Relaxed surfaces of LiCu2Sn (P63/mmc)

Miller indices refer to the conventional cell with roughly a = 4.3 Å, c = 7.6 Å. A slab's termination, or an adsorbate's site, needn't be the most stable one. Unless it was free, the lattice is the bulk crystal's, which may come from another functional.

A (11-20) slab with OH added as an adsorbate (16 Cu, 1 H, 8 Li, 1 O and 8 Sn atoms), relaxed in RPBE with the first 16 atoms held:
34
Lattice="7.5928 0 0 0 7.7361 0 0 0 20.8555" pbc="T T F"
Li 3.796 0 5.681
Sn 6.285 1.934 5.746
Li 3.796 3.868 5.681
Sn 1.308 5.802 5.746
Cu 1.113 0.681 6.099
Cu 1.113 3.187 6.099
Cu 6.48 4.549 6.099
Cu 6.48 7.055 6.099
Cu 5.1 0.701 7.973
Cu 5.1 3.167 7.973
Cu 2.493 4.569 7.973
Cu 2.493 7.035 7.973
Sn 2.566 1.934 8.059
Sn 5.027 5.802 8.059
Li 0 0 8.261
Li 0 3.868 8.261
Li 3.837 7.564 10.077
Sn 6.302 1.992 10.157
Li 3.832 3.715 10.161
Sn 1.299 5.831 10.269
Cu 1.269 0.751 10.447
Cu 6.309 4.647 10.416
Cu 1.221 3.224 10.469
Cu 6.491 7.137 10.627
Cu 4.86 0.74 12.137
Cu 2.759 4.624 12.253
Cu 2.617 7.14 12.281
Cu 5.082 3.248 12.44
Sn 2.609 2.035 12.537
Sn 5.069 5.913 12.592
Li 0.069 4.004 12.932
Li 7.414 1.043 12.99
O 6.703 2.619 13.747
H 6.361 2.657 14.652

A (11-20) slab with OH added as an adsorbate (16 Cu, 1 H, 8 Li, 1 O and 8 Sn atoms), relaxed in RPBE with the first 16 atoms held:
34
Lattice="7.5928 0 0 0 7.7361 0 0 0 20.8555" pbc="T T F"
Li 3.796 0 5.681
Sn 6.285 1.934 5.746
Li 3.796 3.868 5.681
Sn 1.308 5.802 5.746
Cu 1.113 0.681 6.099
Cu 1.113 3.187 6.099
Cu 6.48 4.549 6.099
Cu 6.48 7.055 6.099
Cu 5.1 0.701 7.973
Cu 5.1 3.167 7.973
Cu 2.493 4.569 7.973
Cu 2.493 7.035 7.973
Sn 2.566 1.934 8.059
Sn 5.027 5.802 8.059
Li 0 0 8.261
Li 0 3.868 8.261
Li 3.734 0.126 10.072
Li 3.733 3.739 10.072
Sn 1.293 5.799 10.244
Sn 6.324 1.931 10.296
Cu 6.314 4.556 10.394
Cu 6.317 7.043 10.397
Cu 1.19 0.685 10.542
Cu 1.189 3.177 10.542
Cu 4.838 0.699 12.228
Cu 4.835 3.159 12.227
Cu 2.623 4.516 12.285
Cu 2.625 7.08 12.284
Sn 4.964 5.797 12.398
Sn 2.405 1.929 12.744
Li 7.578 4.251 12.974
Li 7.583 7.327 12.975
O 6.893 5.79 13.863
H 6.623 5.791 14.794

A (11-20) slab (16 Cu, 8 Li and 8 Sn atoms), relaxed in RPBE with the first 16 atoms held:
32
Lattice="7.5928 0 0 0 7.7361 0 0 0 20.8555" pbc="T T F"
Li 3.796 0 5.681
Sn 6.285 1.934 5.746
Li 3.796 3.868 5.681
Sn 1.308 5.802 5.746
Cu 1.113 0.681 6.099
Cu 1.113 3.187 6.099
Cu 6.48 4.549 6.099
Cu 6.48 7.055 6.099
Cu 5.1 0.701 7.973
Cu 5.1 3.167 7.973
Cu 2.493 4.569 7.973
Cu 2.493 7.035 7.973
Sn 2.566 1.934 8.059
Sn 5.027 5.802 8.059
Li 0 0 8.261
Li 0 3.868 8.261
Li 3.794 0.012 10.094
Li 3.795 3.87 10.093
Sn 6.355 1.927 10.294
Sn 1.235 5.796 10.301
Cu 1.309 0.696 10.39
Cu 1.307 3.161 10.387
Cu 6.282 4.563 10.389
Cu 6.287 7.029 10.393
Cu 4.906 0.67 12.263
Cu 4.904 3.173 12.263
Cu 2.69 4.535 12.259
Cu 2.691 7.045 12.261
Sn 2.478 1.923 12.64
Sn 5.114 5.79 12.638
Li 7.591 0.003 12.676
Li 7.591 3.838 12.677
